Relaxed point defects in LuGaN2 (Pna21)

Each is one defect in a periodic cell, named by the atoms that it adds and removes. Nearby atoms may have rearranged, and its site needn't be the most stable one. Unless it was free, the lattice is the bulk crystal's, which may come from another functional.

One N vacancy (Ga16Lu16N31, charge +3), loosely relaxed in r2SCAN:
63
Lattice="0 0 10.5344 -5.9604 -6.994 5.2672 5.9604 -6.994 5.2672" pbc="T T T"
N 0.244 -2.695 2.051
Lu -0.61 -0.827 2.573
N -0.29 -4.237 4.653
N -0.583 -0.922 4.829
Lu 0.578 -6.138 5.267
Lu 3.55 -4.376 5.252
Lu -2.351 -4.327 5.285
Ga 0.44 -2.584 5.313
N -2.684 -7.765 7.291
N 3.302 -7.762 7.316
N 0.284 -2.739 7.256
N 0.594 -6.04 7.516
N -2.347 -4.457 7.531
N 3.531 -4.499 7.499
Lu 2.414 -9.651 7.927
Lu -3.618 -9.645 7.929
Lu -0.542 -7.93 7.867
Ga 2.507 -6.136 8.014
Ga -0.376 -4.388 7.988
Lu -0.689 -0.961 7.951
Ga -2.999 -6.119 8.089
N -3.354 -6.248 9.923
N 2.66 -6.22 9.938
N -0.307 -4.226 9.919
Lu 0.643 -13.115 10.045
N -0.321 -11.21 9.963
N -3.586 -9.509 10.147
N -0.615 -7.968 10.102
N 2.377 -9.501 10.157
N -0.591 -0.944 10.232
Lu 0.578 -6.123 10.532
Lu -2.377 -4.337 10.548
Ga 0.442 -9.564 10.589
Ga -2.532 -7.924 10.6
Ga 3.415 -7.867 10.599
Lu 3.551 -4.371 10.595
Ga 0.44 -2.596 10.639
N 0.286 -9.704 12.541
N -2.672 -7.754 12.534
N 3.249 -7.762 12.54
N 0.596 -5.983 12.773
N -2.368 -4.482 12.764
N 3.561 -4.488 12.814
Lu -3.619 -9.608 13.17
Lu 2.364 -9.631 13.17
Lu -0.593 -7.801 13.18
Ga -0.701 -11.041 13.349
Ga -3.305 -6.103 13.25
Ga 2.514 -6.122 13.259
Ga -0.442 -4.38 13.26
N -0.282 -11.337 15.158
N 2.653 -6.26 15.196
N -3.176 -6.232 15.201
N -3.588 -9.511 15.425
N 2.401 -9.51 15.4
N -0.586 -8.036 15.42
Ga 0.487 -9.629 15.865
Ga -2.517 -7.914 15.869
Ga 3.405 -7.881 15.9
Lu 0.599 -13.151 16.009
N 0.345 -9.817 17.791
N 0.587 -13.07 18.281
Ga -0.498 -11.348 18.548

One N vacancy (Ga16Lu16N31, charge -3), loosely relaxed in r2SCAN:
63
Lattice="0 0 10.5344 -5.9604 -6.994 5.2672 5.9604 -6.994 5.2672" pbc="T T T"
N 0.297 -2.68 2.073
Lu -0.494 -0.625 2.568
N 2.71 -6.16 4.677
N -0.354 -4.235 4.67
N -0.611 -0.979 4.889
Lu 0.593 -6.114 5.199
Ga 0.442 -2.592 5.329
Lu -2.392 -4.396 5.401
Lu 3.65 -4.378 5.529
N -2.495 -7.842 7.33
N 3.318 -7.708 7.32
N 0.245 -2.72 7.278
N 0.564 -5.994 7.438
N -2.389 -4.485 7.618
N 3.326 -4.362 7.775
Lu -3.529 -9.657 7.888
Lu 2.483 -9.625 7.917
Ga -3.628 -6.255 7.887
Lu -0.646 -0.838 7.852
Lu -0.495 -7.857 7.987
Ga 2.463 -6.104 8.019
Ga -0.437 -4.388 7.993
N -0.357 -11.198 9.82
N -3.25 -6.267 9.922
N -0.258 -4.24 9.941
N 2.582 -6.306 9.958
N -0.596 -0.977 10.101
N -3.546 -9.565 10.165
N 2.408 -9.566 10.165
N -0.558 -7.965 10.232
Lu 3.586 -4.368 10.333
Lu 0.565 -13.092 10.404
Lu -2.381 -4.365 10.435
Ga 0.454 -9.644 10.615
Ga -2.533 -7.902 10.616
Ga 3.421 -7.913 10.618
Lu 0.57 -6.113 10.665
Ga 0.445 -2.568 10.663
N 0.276 -9.868 12.546
N -2.641 -7.75 12.559
N 3.217 -7.763 12.571
N 3.588 -4.501 12.62
N -2.362 -4.482 12.681
N 0.581 -6.005 12.882
Lu -0.584 -7.947 13.15
Ga -0.451 -11.721 13.171
Lu 2.332 -9.662 13.195
Ga -3.397 -6.088 13.21
Lu -3.684 -9.516 13.268
Ga 2.566 -6.055 13.254
Ga -0.474 -4.339 13.263
N -0.259 -11.193 15.22
N -3.244 -6.228 15.158
N 2.414 -9.451 15.414
N -0.576 -7.969 15.367
N -3.586 -9.458 15.484
Lu 0.6 -13.102 15.722
Ga 0.472 -9.57 15.9
Ga -2.496 -7.864 15.922
Ga 3.449 -7.828 15.9
N 0.411 -9.709 17.842
N 0.609 -13.01 18.043
Ga -0.455 -11.357 18.428

One N vacancy (Ga16Lu16N31, charge +1), relaxed in r2SCAN:
63
Lattice="0 0 10.5344 -5.9604 -6.994 5.2672 5.9604 -6.994 5.2672" pbc="T T T"
Lu -0.601 -0.847 2.637
N -0.288 -4.255 4.667
N -0.616 -0.976 4.885
Lu 0.575 -6.161 5.264
Lu -2.362 -4.371 5.283
Lu 3.546 -4.357 5.273
Ga 0.443 -2.598 5.35
N 3.277 -7.761 7.294
N -2.634 -7.74 7.291
N 0.31 -2.727 7.297
N 0.591 -6.027 7.528
N -2.365 -4.458 7.528
N 3.584 -4.448 7.514
Lu -3.568 -9.626 7.885
Lu -0.622 -0.862 7.901
Lu 2.371 -9.623 7.958
Lu -0.591 -7.862 7.996
Ga -3.399 -6.103 7.987
Ga 2.537 -6.107 7.985
Ga -0.425 -4.38 7.993
N -0.328 -11.253 9.922
N -3.27 -6.232 9.932
N 2.688 -6.234 9.928
N -0.3 -4.249 9.933
N -3.581 -9.488 10.136
N -0.604 -0.981 10.144
N 2.352 -9.534 10.223
N -0.578 -8.007 10.284
Lu 0.596 -13.133 10.529
Lu 3.601 -4.347 10.514
Ga -2.557 -7.882 10.64
Ga 3.413 -7.886 10.636
Lu 0.613 -6.11 10.56
Lu -2.378 -4.338 10.556
Ga 0.442 -2.598 10.623
Ga 0.429 -9.66 10.665
N 3.222 -7.807 12.582
N -2.636 -7.728 12.588
N 0.306 -2.729 12.567
N 0.621 -12.972 12.77
N 0.571 -6.018 12.794
N -2.392 -4.452 12.802
N 3.575 -4.505 12.76
Lu -0.572 -7.883 13.089
Ga -0.421 -11.331 13.183
Lu 2.343 -9.695 13.151
Lu -3.583 -9.606 13.196
Ga -3.418 -6.085 13.264
Ga 2.522 -6.118 13.263
Ga -0.449 -4.374 13.263
N -0.264 -11.202 15.132
N -3.282 -6.235 15.202
N 2.661 -6.24 15.2
N -0.601 -7.999 15.314
N -3.577 -9.506 15.433
N 2.38 -9.499 15.364
Lu 0.598 -13.113 15.795
Ga 0.455 -9.573 15.886
Ga -2.515 -7.882 15.872
Ga 3.42 -7.888 15.879
N 0.298 -9.72 17.826
N 0.602 -13.004 18.039
Ga -0.45 -11.383 18.504

One N vacancy (Ga16Lu16N31, charge -1), loosely relaxed in r2SCAN:
63
Lattice="0 0 10.5344 -5.9604 -6.994 5.2672 5.9604 -6.994 5.2672" pbc="T T T"
Lu -0.596 -0.835 2.626
N -0.276 -4.259 4.647
N -0.592 -0.991 4.871
Lu 0.6 -6.166 5.197
Lu -2.338 -4.372 5.287
Lu 3.602 -4.333 5.316
Ga 0.45 -2.605 5.351
N 3.278 -7.758 7.282
N -2.677 -7.729 7.28
N 0.316 -2.736 7.296
N 0.588 -5.999 7.446
N -2.394 -4.433 7.535
N 3.555 -4.467 7.558
Lu -3.567 -9.615 7.921
Lu 2.405 -9.648 7.917
Lu -0.587 -7.847 7.867
Ga -3.445 -6.089 7.988
Ga 2.515 -6.109 7.977
Ga -0.432 -4.391 7.977
Lu -0.613 -0.885 7.961
N 2.633 -6.284 9.924
N -3.317 -6.208 9.933
N -0.289 -4.263 9.925
N -0.276 -11.156 9.974
N -0.671 -7.92 10.044
N 2.487 -9.55 10.105
N -3.577 -9.489 10.157
N -0.6 -0.976 10.191
Lu 0.594 -13.075 10.549
Lu -2.401 -4.322 10.47
Ga -2.546 -7.853 10.599
Ga 3.437 -7.906 10.62
Lu 0.562 -6.17 10.577
Lu 3.524 -4.397 10.56
Ga 0.446 -2.608 10.633
Ga 0.518 -9.455 10.731
N -2.598 -7.755 12.566
N 3.283 -7.786 12.578
N 0.311 -2.745 12.575
N -2.373 -4.491 12.719
N 0.591 -12.958 12.788
N 0.578 -6.066 12.83
N 3.57 -4.478 12.809
Lu 2.224 -9.655 13.04
Lu -0.527 -8.011 13.101
Lu -3.57 -9.618 13.201
Ga -0.45 -4.405 13.239
Ga -0.4 -11.21 13.344
Ga -3.387 -6.109 13.254
Ga 2.545 -6.12 13.26
N -3.28 -6.226 15.194
N 2.708 -6.219 15.2
N 2.338 -9.483 15.317
N -0.363 -11.322 15.352
N -3.583 -9.501 15.431
N -0.603 -8.021 15.368
Lu 0.58 -13.155 15.877
Ga 0.425 -9.638 15.876
Ga -2.528 -7.879 15.868
Ga 3.402 -7.897 15.872
N 0.33 -9.734 17.827
N 0.602 -13.03 18.125
Ga -0.432 -11.356 18.55

One N vacancy (Ga16Lu16N31, charge +2, atomic moments summing to 0.5 μB), loosely relaxed in r2SCAN:
63
Lattice="0 0 10.5344 -5.9604 -6.994 5.2672 5.9604 -6.994 5.2672" pbc="T T T"
Lu -0.583 -0.86 2.649
N -0.29 -4.246 4.667
N -0.611 -0.964 4.902
Lu 0.576 -6.15 5.252
Lu -2.36 -4.357 5.277
Lu 3.54 -4.353 5.269
Ga 0.446 -2.596 5.354
N 0.286 -9.715 7.321
N -2.647 -7.729 7.287
N 3.305 -7.739 7.295
N 0.314 -2.722 7.296
N 0.594 -6.013 7.515
N -2.375 -4.439 7.537
N 3.578 -4.443 7.524
Lu -3.569 -9.625 7.883
Lu 2.401 -9.621 7.877
Lu -0.644 -0.875 7.9
Lu -0.604 -7.83 7.966
Ga -3.39 -6.094 7.993
Ga 2.521 -6.118 7.99
Ga -0.422 -4.368 7.989
N -0.326 -11.243 9.943
N -3.268 -6.241 9.931
N 2.692 -6.22 9.93
N -0.289 -4.249 9.926
N -3.581 -9.489 10.133
N -0.602 -0.986 10.137
N 2.365 -9.511 10.156
N -0.577 -7.999 10.28
Ga 0.468 -9.603 10.387
Lu 0.604 -13.143 10.503
Lu -2.36 -4.353 10.549
Ga -2.566 -7.891 10.639
Ga 3.416 -7.872 10.633
Lu 0.621 -6.095 10.568
Lu 3.59 -4.339 10.552
Ga 0.439 -2.598 10.625
N 3.19 -7.833 12.579
N -2.635 -7.726 12.585
N 0.305 -2.734 12.567
N 0.63 -12.971 12.757
N 0.567 -6.02 12.805
N -2.38 -4.464 12.788
N 3.576 -4.515 12.782
Lu -0.578 -7.865 13.094
Lu 2.324 -9.705 13.2
Lu -3.592 -9.594 13.218
Ga -0.52 -11.528 13.285
Ga -3.408 -6.08 13.269
Ga 2.517 -6.129 13.27
Ga -0.446 -4.373 13.265
N -0.259 -11.21 15.156
N -3.269 -6.227 15.204
N 2.664 -6.242 15.201
N -0.601 -8.005 15.317
N -3.576 -9.504 15.45
N 2.382 -9.505 15.408
Lu 0.619 -13.125 15.844
Ga 0.451 -9.562 15.903
Ga -2.519 -7.878 15.874
Ga 3.433 -7.878 15.882
N 0.6 -13.009 18.078
Ga -0.458 -11.395 18.507

One N vacancy (Ga16Lu16N31, charge -2, atomic moments summing to 0.5 μB), loosely relaxed in r2SCAN:
63
Lattice="0 0 10.5344 -5.9604 -6.994 5.2672 5.9604 -6.994 5.2672" pbc="T T T"
Lu -0.586 -0.832 2.622
N 2.73 -6.21 4.676
N -0.298 -4.252 4.658
N -0.581 -0.991 4.862
Lu 0.61 -6.151 5.192
Lu -2.36 -4.363 5.322
Lu 3.624 -4.319 5.336
Ga 0.448 -2.607 5.355
N 3.29 -7.767 7.298
N -2.718 -7.739 7.283
N 0.327 -2.753 7.3
N 0.578 -6.014 7.44
N 3.524 -4.52 7.563
N -2.398 -4.446 7.565
Lu -0.607 -7.856 7.828
Lu 2.396 -9.658 7.909
Lu -3.568 -9.633 7.928
Ga -3.462 -6.087 7.992
Ga 2.496 -6.135 7.988
Ga -0.431 -4.404 7.985
Lu -0.567 -0.89 7.969
N -0.278 -11.165 9.927
N 2.628 -6.302 9.936
N -3.338 -6.218 9.935
N -0.265 -4.285 9.935
N -0.695 -7.918 10.005
N 2.478 -9.548 10.108
N -3.583 -9.502 10.161
N -0.574 -0.976 10.197
Lu 0.59 -13.058 10.541
Lu 3.522 -4.402 10.538
Lu -2.385 -4.342 10.465
Ga -2.553 -7.861 10.608
Ga 3.446 -7.917 10.625
Lu 0.563 -6.21 10.602
Ga 0.458 -2.618 10.634
Ga 0.476 -9.459 10.765
N -2.636 -7.752 12.564
N 3.35 -7.757 12.581
N 0.314 -2.747 12.576
N -2.37 -4.494 12.714
N 0.578 -12.946 12.774
N 3.565 -4.48 12.783
N 0.577 -6.055 12.855
Lu 2.242 -9.574 13.091
Lu -0.511 -8.027 13.136
Lu -3.541 -9.636 13.181
Ga -3.39 -6.107 13.247
Ga -0.459 -4.399 13.248
Ga -0.418 -11.174 13.3
Ga 2.552 -6.124 13.267
N -3.294 -6.21 15.192
N -0.368 -11.306 15.321
N -3.58 -9.5 15.415
N 2.404 -9.49 15.38
N -0.629 -7.973 15.416
Ga 0.442 -9.608 15.803
Lu 0.566 -13.139 15.866
Ga -2.552 -7.868 15.872
Ga 3.428 -7.89 15.889
N 0.331 -9.729 17.779
N 0.605 -13.02 18.105
Ga -0.435 -11.349 18.514

One Lu vacancy (Ga16Lu15N32, charge -3), loosely relaxed in r2SCAN:
63
Lattice="0 0 10.5344 -5.9604 -6.994 5.2672 5.9604 -6.994 5.2672" pbc="T T T"
Lu -0.515 -0.779 2.22
N -0.339 -4.242 4.687
N -0.615 -1.039 4.65
Lu 0.583 -6.11 5.266
Lu 3.666 -4.464 5.297
Lu -2.457 -4.418 5.28
Ga 0.375 -2.56 5.344
N 0.357 -9.71 7.314
N -2.695 -7.784 7.297
N 3.232 -7.751 7.288
N 0.231 -2.635 7.321
N 0.605 -5.96 7.492
N -2.379 -4.492 7.518
N 3.599 -4.503 7.531
Lu -0.592 -7.838 7.862
Lu -3.539 -9.646 8.032
Lu 2.409 -9.617 7.994
Ga -3.439 -6.11 7.975
Ga 2.539 -6.107 8.005
Ga -0.453 -4.346 7.98
Lu -0.503 -0.716 8.166
N -0.344 -11.167 9.89
N -3.227 -6.259 9.937
N 2.656 -6.246 9.95
N -0.305 -4.307 9.925
N -0.591 -7.963 10.1
N 2.388 -9.481 10.223
N -3.571 -9.574 10.267
N -0.681 -1.116 10.329
Lu -2.401 -4.358 10.532
Ga 0.422 -9.619 10.611
Ga -2.509 -7.897 10.628
Ga 3.522 -7.877 10.599
Lu 0.582 -6.167 10.58
Lu 3.532 -4.338 10.554
Ga 0.467 -2.662 10.616
N 0.303 -9.684 12.577
N -2.665 -7.762 12.552
N 3.425 -7.715 12.567
N 0.414 -2.802 12.572
N 0.585 -6.041 12.819
N 3.578 -4.475 12.787
N -2.372 -4.446 12.757
Lu -3.593 -9.642 13.067
Lu 2.422 -9.597 13.094
N 0.614 -12.965 13.152
Ga 2.559 -6.113 13.234
Ga -0.417 -11.36 13.273
Lu -0.636 -7.851 13.28
Ga -3.472 -6.102 13.264
Ga -0.451 -4.372 13.278
N -3.124 -6.256 15.113
N -0.39 -11.194 15.237
N 2.649 -6.291 15.166
N -3.598 -9.513 15.31
N 2.335 -9.542 15.329
N -0.59 -7.981 15.503
Lu 0.557 -13.165 15.583
Ga 0.442 -9.613 15.911
Ga -2.617 -7.879 15.872
Ga 3.358 -7.949 15.874
N 0.629 -12.961 17.881
Ga -0.373 -11.398 18.547

One Lu vacancy (Ga16Lu15N32, charge -2, atomic moments summing to 0.7 μB), loosely relaxed in r2SCAN:
63
Lattice="0 0 10.5344 -5.9604 -6.994 5.2672 5.9604 -6.994 5.2672" pbc="T T T"
Lu -0.515 -0.791 2.228
N -0.393 -4.252 4.7
N -0.599 -1.037 4.653
Lu 0.605 -6.091 5.278
Lu 3.73 -4.464 5.278
Lu -2.487 -4.401 5.288
Ga 0.362 -2.568 5.355
N 0.343 -9.684 7.303
N -2.728 -7.784 7.296
N 3.241 -7.751 7.292
N 0.233 -2.645 7.325
N 0.611 -5.959 7.502
N -2.386 -4.491 7.509
N 3.617 -4.514 7.505
Lu -0.609 -7.819 7.854
Lu 2.4 -9.605 7.997
Ga -3.446 -6.103 7.995
Ga 2.551 -6.104 8.004
Ga -0.456 -4.35 7.987
Lu -3.549 -9.655 8.056
Lu -0.508 -0.732 8.16
N -0.22 -11.216 9.88
N 2.669 -6.242 9.949
N -0.323 -4.319 9.934
N -3.23 -6.259 9.953
N -0.591 -7.983 10.093
N 2.411 -9.468 10.236
N -3.562 -9.591 10.29
N -0.675 -1.121 10.326
Lu -2.411 -4.345 10.542
Ga 0.449 -9.61 10.611
Ga -2.503 -7.9 10.632
Ga 3.543 -7.864 10.605
Lu 0.588 -6.175 10.572
Lu 3.525 -4.335 10.57
Ga 0.451 -2.675 10.62
N 0.315 -9.685 12.572
N -2.655 -7.756 12.565
N 3.428 -7.703 12.57
N 0.405 -2.814 12.579
N 0.596 -6.036 12.821
N -2.391 -4.466 12.783
N 3.6 -4.46 12.814
Lu -3.584 -9.663 13.042
N 0.615 -12.961 13.147
Lu 2.43 -9.583 13.101
Ga -3.508 -6.104 13.173
Ga 2.57 -6.103 13.243
Ga -0.411 -11.354 13.275
Lu -0.614 -7.85 13.267
Ga -0.459 -4.379 13.279
N -3.21 -6.309 15.077
N -0.397 -11.174 15.234
N 2.679 -6.268 15.177
N -3.616 -9.528 15.298
N 2.32 -9.518 15.334
N -0.636 -7.925 15.502
Lu 0.549 -13.157 15.574
Ga 0.43 -9.592 15.904
Ga -2.645 -7.942 15.894
Ga 3.369 -7.942 15.879
N 0.614 -12.961 17.859
Ga -0.353 -11.389 18.52

One Ga vacancy (Ga15Lu16N32, charge -3), loosely relaxed in r2SCAN:
63
Lattice="0 0 10.5344 -5.9604 -6.994 5.2672 5.9604 -6.994 5.2672" pbc="T T T"
Lu -0.617 -0.87 2.652
N -0.24 -4.276 4.651
N -0.522 -0.978 4.868
Lu 0.596 -6.185 5.255
Lu -2.306 -4.426 5.322
Lu 3.614 -4.351 5.277
Ga 0.465 -2.608 5.341
N 3.258 -7.821 7.289
N -2.663 -7.741 7.293
N 0.301 -2.754 7.287
N 0.601 -6.029 7.501
N 3.561 -4.516 7.521
N -2.372 -4.516 7.558
Lu -3.57 -9.613 7.92
Lu -0.575 -0.852 7.932
Lu -0.595 -7.861 8.028
Ga -3.455 -6.109 8.002
Ga 2.541 -6.145 7.968
Ga -0.435 -4.409 7.993
Lu 2.362 -9.674 8.074
N -0.394 -11.44 9.884
N 2.716 -6.27 9.898
N -3.401 -6.179 9.933
N -0.294 -4.23 9.927
N -3.574 -9.482 10.131
N 2.704 -9.577 10.215
N -0.747 -7.663 10.175
N -0.609 -0.993 10.163
Lu 3.536 -4.363 10.548
Lu -2.411 -4.333 10.482
Lu 0.59 -13.116 10.572
Ga 3.495 -7.902 10.613
Ga -2.591 -7.815 10.612
Lu 0.621 -6.109 10.563
Ga 0.443 -2.592 10.622
N -2.76 -7.772 12.562
N 3.339 -7.688 12.558
N 0.313 -2.734 12.567
N -2.376 -4.487 12.742
N 0.565 -13.013 12.816
N 0.264 -9.716 12.771
N 0.627 -5.989 12.789
N 3.543 -4.453 12.761
Lu 2.335 -9.615 12.961
Lu -0.614 -7.866 13.029
Lu -3.575 -9.656 13.172
Ga -3.44 -6.103 13.246
Ga -0.443 -4.393 13.247
Ga -0.454 -11.351 13.272
Ga 2.551 -6.085 13.27
N -0.382 -11.244 15.246
N 2.668 -6.253 15.211
N -3.293 -6.247 15.176
N 2.366 -9.505 15.305
N -0.624 -7.975 15.349
N -3.59 -9.491 15.406
Lu 0.536 -13.094 15.825
Ga 0.439 -9.587 15.839
Ga -2.515 -7.875 15.872
Ga 3.394 -7.929 15.866
N 0.309 -9.727 17.823
N 0.604 -13.012 18.024
Ga -0.449 -11.376 18.547

One Ga vacancy (Ga15Lu16N32, charge -2, atomic moments summing to 0.7 μB), loosely relaxed in r2SCAN:
63
Lattice="0 0 10.5344 -5.9604 -6.994 5.2672 5.9604 -6.994 5.2672" pbc="T T T"
Lu -0.624 -0.881 2.638
N -0.229 -4.286 4.658
N -0.518 -0.977 4.86
Lu 0.584 -6.21 5.253
Lu -2.294 -4.442 5.317
Lu 3.596 -4.349 5.268
Ga 0.47 -2.61 5.339
N 3.238 -7.847 7.292
N -2.618 -7.738 7.29
N 0.304 -2.757 7.286
N 0.582 -6.057 7.519
N -2.365 -4.511 7.545
N 3.539 -4.526 7.516
Lu -3.562 -9.606 7.905
Lu -0.561 -0.849 7.938
Ga 2.526 -6.163 7.969
Ga -3.433 -6.112 7.991
Ga -0.433 -4.411 7.991
Lu 2.348 -9.673 8.139
Lu -0.59 -7.878 8.113
N -0.382 -11.4 9.916
N 2.727 -6.261 9.901
N -3.38 -6.172 9.924
N -0.313 -4.223 9.925
N -3.57 -9.473 10.122
N -0.618 -0.991 10.168
N 2.684 -9.576 10.31
N -0.719 -7.688 10.301
Lu 3.558 -4.356 10.546
Lu -2.423 -4.308 10.49
Lu 0.587 -13.12 10.561
Ga 3.512 -7.885 10.624
Ga -2.607 -7.812 10.619
Lu 0.634 -6.076 10.569
Ga 0.438 -2.592 10.622
N -2.785 -7.752 12.566
N 3.352 -7.682 12.569
N 0.318 -2.733 12.566
N 0.212 -9.781 12.68
N 0.582 -13.036 12.803
N 0.627 -5.975 12.787
N -2.388 -4.462 12.765
N 3.557 -4.452 12.762
Lu 2.392 -9.616 12.902
Lu -0.648 -7.81 12.95
Lu -3.586 -9.651 13.184
Ga -0.497 -11.444 13.251
Ga -3.453 -6.083 13.255
Ga 2.554 -6.079 13.278
Ga -0.442 -4.381 13.254
N -0.348 -11.217 15.195
N 2.342 -9.489 15.237
N -3.292 -6.257 15.182
N 2.659 -6.25 15.217
N -0.622 -8.01 15.257
N -3.589 -9.503 15.418
Lu 0.55 -13.09 15.814
Ga 0.45 -9.571 15.865
Ga -2.498 -7.886 15.861
Ga 3.381 -7.933 15.86
N 0.312 -9.716 17.83
N 0.593 -12.99 18.024
Ga -0.452 -11.364 18.563

One interstitial N atom (Ga16Lu16N33, charge +1), loosely relaxed in r2SCAN:
65
Lattice="0 0 10.5344 -5.9604 -6.994 5.2672 5.9604 -6.994 5.2672" pbc="T T T"
Lu -0.58 -0.862 2.61
N -0.303 -4.246 4.665
N -0.587 -0.991 4.86
Lu 0.654 -6.083 5.318
Lu -2.353 -4.382 5.3
Lu 3.595 -4.391 5.295
Ga 0.445 -2.608 5.371
N -2.756 -7.752 7.315
N 3.289 -7.777 7.284
N 0.327 -2.753 7.31
N 0.584 -6.006 7.515
N 3.505 -4.582 7.532
N -2.385 -4.443 7.553
Lu -0.616 -7.86 7.736
Lu 2.446 -9.675 7.865
Lu -3.585 -9.65 7.966
Ga 2.477 -6.18 8.021
Ga -3.435 -6.089 8.006
Ga -0.419 -4.39 8.011
Lu -0.598 -0.909 7.96
N -3.3 -6.245 9.927
N -0.278 -4.297 9.948
N -0.285 -11.256 9.957
N -0.648 -8.022 9.974
N 2.623 -6.295 9.958
N 2.438 -9.543 10.095
N -3.573 -9.548 10.193
N -0.595 -1.012 10.185
Ga 0.5 -9.563 10.261
Lu 0.629 -13.149 10.496
Lu -2.383 -4.36 10.47
Ga -2.541 -7.903 10.584
Ga 3.451 -7.905 10.611
Lu 0.545 -6.215 10.588
Lu 3.507 -4.398 10.583
Ga 0.458 -2.639 10.626
N 0.336 -9.035 12.216
N -2.74 -7.722 12.504
N 3.297 -7.797 12.563
N 0.322 -2.733 12.565
N 0.609 -12.969 12.737
N -2.349 -4.517 12.715
N 0.612 -5.963 12.819
N 3.575 -4.497 12.807
N -0.409 -9.716 13.036
Lu 2.34 -9.62 13.123
Lu -3.542 -9.638 13.153
Ga -3.454 -6.079 13.218
Ga 2.537 -6.131 13.255
Ga -0.429 -4.356 13.253
Ga -0.606 -11.625 13.367
Lu -0.796 -7.57 13.43
N -3.228 -6.254 15.155
N 2.712 -6.254 15.185
N -0.35 -11.315 15.277
N 2.339 -9.507 15.345
N -3.577 -9.52 15.394
N -0.592 -7.94 15.65
Lu 0.603 -13.173 15.894
Ga 0.428 -9.634 15.91
Ga -2.591 -7.913 15.934
Ga 3.418 -7.904 15.878
N 0.35 -9.791 17.867
N 0.569 -13.036 18.123
Ga -0.465 -11.412 18.524

One interstitial N atom (Ga16Lu16N33, charge +3), loosely relaxed in r2SCAN:
65
Lattice="0 0 10.5344 -5.9604 -6.994 5.2672 5.9604 -6.994 5.2672" pbc="T T T"
Lu -0.658 -0.918 2.684
N -0.189 -4.269 4.663
Lu -2.336 -4.389 4.888
N -0.62 -1.007 4.92
Lu 3.477 -4.318 5.157
Ga 0.489 -2.586 5.305
Lu 0.572 -6.179 5.356
N -1.936 -6.061 6.758
N -2.561 -7.198 7.162
N 3.258 -7.785 7.267
N 0.351 -2.744 7.265
N -2.338 -4.92 7.351
N 3.548 -4.443 7.441
N 0.676 -6.059 7.633
Lu -3.509 -9.494 7.733
Lu 2.301 -9.586 7.932
Lu -0.629 -0.886 7.916
Lu -0.527 -7.847 8.02
Ga 2.632 -6.103 7.982
Ga -0.198 -4.375 8.022
Ga -3.804 -6.064 8.271
N -0.373 -11.21 9.93
N 2.735 -6.249 9.923
N -0.361 -4.219 9.907
N -3.578 -9.374 9.963
N -3.352 -6.174 10.076
N -0.628 -0.997 10.137
N 2.383 -9.542 10.18
N -0.581 -7.955 10.215
Lu 0.507 -13.11 10.514
Lu 0.642 -6.103 10.5
Ga 0.444 -9.632 10.645
Ga 3.411 -7.909 10.646
Lu 3.576 -4.384 10.604
Ga 0.414 -2.569 10.612
Ga -2.539 -7.874 10.652
Lu -2.363 -4.342 10.752
N 0.395 -9.788 12.58
N 3.234 -7.805 12.593
N -2.654 -7.747 12.591
N 0.382 -2.738 12.553
N 0.619 -5.991 12.699
N 0.457 -13.03 12.775
N 3.511 -4.44 12.845
N -2.372 -4.432 12.99
Lu 2.461 -9.75 13.092
Lu -0.505 -7.859 13.07
Lu -3.547 -9.621 13.221
Ga -3.491 -6.125 13.229
Ga -0.527 -11.347 13.256
Ga 2.503 -6.127 13.272
Ga -0.304 -4.395 13.265
N -0.347 -11.265 15.19
N -3.379 -6.286 15.152
N 2.631 -6.274 15.202
N -0.584 -8.002 15.314
N 2.393 -9.598 15.362
N -3.564 -9.499 15.512
Ga -2.484 -7.899 15.565
Ga 0.439 -9.625 15.827
Lu 0.485 -13.125 15.926
Ga 3.392 -7.919 15.851
N 0.232 -9.696 17.789
N 0.526 -12.989 18.115
Ga -0.494 -11.339 18.541

One interstitial N atom (Ga16Lu16N33, charge -1), loosely relaxed in r2SCAN:
65
Lattice="0 0 10.5344 -5.9604 -6.994 5.2672 5.9604 -6.994 5.2672" pbc="T T T"
Lu -0.569 -0.978 2.696
N -0.221 -4.234 4.537
N -0.568 -1.03 4.944
Lu -2.338 -4.412 5.206
Lu 3.575 -4.411 5.24
Lu 0.529 -6.066 5.445
Ga 0.484 -2.641 5.353
N -1.477 -5.327 7.09
N 0.219 -9.648 7.303
N -2.899 -7.838 7.267
N 3.387 -7.841 7.273
N 0.399 -2.751 7.297
N -2.745 -4.609 7.411
N 3.616 -4.494 7.458
N 0.905 -6.141 7.674
Lu -0.75 -7.684 7.835
Lu 2.327 -9.612 7.902
Lu -0.549 -0.872 7.869
Lu -3.612 -9.716 7.964
Ga -3.637 -6.219 8.002
Ga 2.761 -6.17 8.016
Ga -0.084 -4.47 8.006
N -0.297 -11.25 9.925
N -3.35 -6.26 9.923
N -0.3 -4.278 9.905
N 2.853 -6.232 9.968
N 2.366 -9.486 10.138
N -0.624 -7.957 10.068
N -0.589 -0.984 10.089
N -3.535 -9.524 10.191
Lu 0.688 -6.18 10.409
Lu -2.392 -4.384 10.524
Lu 0.572 -13.13 10.593
Ga 0.417 -9.568 10.587
Ga -2.523 -7.874 10.608
Lu 3.596 -4.319 10.598
Ga 0.465 -2.609 10.558
Ga 3.458 -7.923 10.658
N 0.255 -9.686 12.541
N -2.624 -7.703 12.541
N 0.333 -2.789 12.474
N 3.311 -7.797 12.601
N 0.635 -6.02 12.647
N 0.417 -13.049 12.843
N -2.392 -4.467 12.776
N 3.582 -4.523 12.826
Lu 2.346 -9.669 13.129
Lu -3.474 -9.614 13.114
Ga -0.47 -11.342 13.248
Lu -0.567 -7.788 13.213
Ga -3.45 -6.093 13.217
Ga -0.412 -4.419 13.167
Ga 2.517 -6.152 13.267
N -3.35 -6.254 15.143
N -0.319 -11.18 15.185
N 2.593 -6.281 15.215
N -3.571 -9.522 15.329
N 2.369 -9.534 15.406
N -0.628 -7.909 15.465
Lu 0.531 -13.1 15.777
Ga 0.428 -9.548 15.901
Ga -2.6 -7.874 15.876
Ga 3.431 -7.913 15.858
N 0.586 -12.964 17.993
Ga -0.441 -11.347 18.518
